Relaxed structures: Hf2NbMo3

In Hf2NbMo3, one Hf atom in 8 was replaced by Zr, Ta or W. All runs used one cell of 24 atoms, in which the atoms and the lattice relaxed.

Zr substituting for Hf in Hf2NbMo3 (R-3m), 1 in 8, relaxed in r2SCAN (VASP):
{"group": "R3m", "cell": {"a": 10.707, "c": 13.342}, "sites": [["Hf", "3a", 0, 0, 0.3756], ["Hf", "9b", 0.1667, 0.3334, 0.9575], ["Hf", "9b", 0.1668, 0.3337, 0.7093], ["Mo", "9b", 0.0832, 0.1664, 0.1666], ["Mo", "9b", 0.1669, 0.0834, 0.8339], ["Mo", "18c", 0.0829, 0.416, 0.1664], ["Nb", "3a", 0, 0, 0.0002], ["Nb", "9b", 0.0005, 0.5003, 0.9999], ["Zr", "3a", 0, 0, 0.6241]]}

Zr substituting for Hf in Hf2NbMo3 (R-3m), 1 in 8, relaxed in PBEsol (VASP):
{"group": "R3m", "cell": {"a": 10.626, "c": 13.229}, "sites": [["Hf", "3a", 0, 0, 0.3756], ["Hf", "9b", 0.1667, 0.3334, 0.9575], ["Hf", "9b", 0.1668, 0.3335, 0.7092], ["Mo", "9b", 0.0832, 0.1664, 0.1666], ["Mo", "9b", 0.1668, 0.0834, 0.8338], ["Mo", "18c", 0.0829, 0.4161, 0.1664], ["Nb", "3a", 0, 0, 0.0002], ["Nb", "9b", 0.0005, 0.5002, 0.9999], ["Zr", "3a", 0, 0, 0.6242]]}

Ta substituting for Hf in Hf2NbMo3 (R-3m), 1 in 8, relaxed in r2SCAN (VASP):
{"group": "R3m", "cell": {"a": 10.673, "c": 13.302}, "sites": [["Hf", "3a", 0, 0, 0.3765], ["Hf", "9b", 0.0001, 0.5001, 0.6241], ["Hf", "9b", 0.0013, 0.5006, 0.3755], ["Mo", "9b", 0.0836, 0.1672, 0.1668], ["Mo", "9b", 0.1667, 0.0833, 0.8326], ["Mo", "18c", 0.0004, 0.2492, 0.5004], ["Nb", "3a", 0, 0, 0.9996], ["Nb", "9b", 0.1675, 0.3351, 0.3334], ["Ta", "3a", 0, 0, 0.6241]]}

Ta substituting for Hf in Hf2NbMo3 (R-3m), 1 in 8, relaxed in PBEsol (VASP):
{"group": "R3m", "cell": {"a": 10.593, "c": 13.192}, "sites": [["Hf", "3a", 0, 0, 0.3765], ["Hf", "9b", 0.0002, 0.5001, 0.6241], ["Hf", "9b", 0.0013, 0.5007, 0.3755], ["Mo", "9b", 0.0836, 0.1672, 0.1668], ["Mo", "9b", 0.1666, 0.0833, 0.8325], ["Mo", "18c", 0.0003, 0.2492, 0.5004], ["Nb", "3a", 0, 0, 0.9996], ["Nb", "9b", 0.1675, 0.335, 0.3334], ["Ta", "3a", 0, 0, 0.6241]]}

W substituting for Hf in Hf2NbMo3 (R-3m), 1 in 8, relaxed in r2SCAN (VASP):
{"group": "R3m", "cell": {"a": 10.654, "c": 13.271}, "sites": [["Hf", "3a", 0, 0, 0.3767], ["Hf", "9b", 0.0004, 0.5002, 0.6241], ["Hf", "9b", 0.0019, 0.501, 0.3755], ["Mo", "9b", 0.0838, 0.1676, 0.167], ["Mo", "9b", 0.1667, 0.0834, 0.8323], ["Mo", "18c", 0.0005, 0.2486, 0.5005], ["Nb", "3a", 0, 0, 0.9993], ["Nb", "9b", 0.1684, 0.3368, 0.3335], ["W", "3a", 0, 0, 0.6241]]}

W substituting for Hf in Hf2NbMo3 (R-3m), 1 in 8, relaxed in PBEsol (VASP):
{"group": "R3m", "cell": {"a": 10.574, "c": 13.166}, "sites": [["Hf", "3a", 0, 0, 0.377], ["Hf", "9b", 0.0003, 0.5002, 0.624], ["Hf", "9b", 0.0022, 0.5011, 0.3754], ["Mo", "9b", 0.0837, 0.1675, 0.167], ["Mo", "9b", 0.1667, 0.0833, 0.8323], ["Mo", "18c", 0.0005, 0.2487, 0.5005], ["Nb", "3a", 0, 0, 0.9993], ["Nb", "9b", 0.1682, 0.3364, 0.3334], ["W", "3a", 0, 0, 0.6239]]}
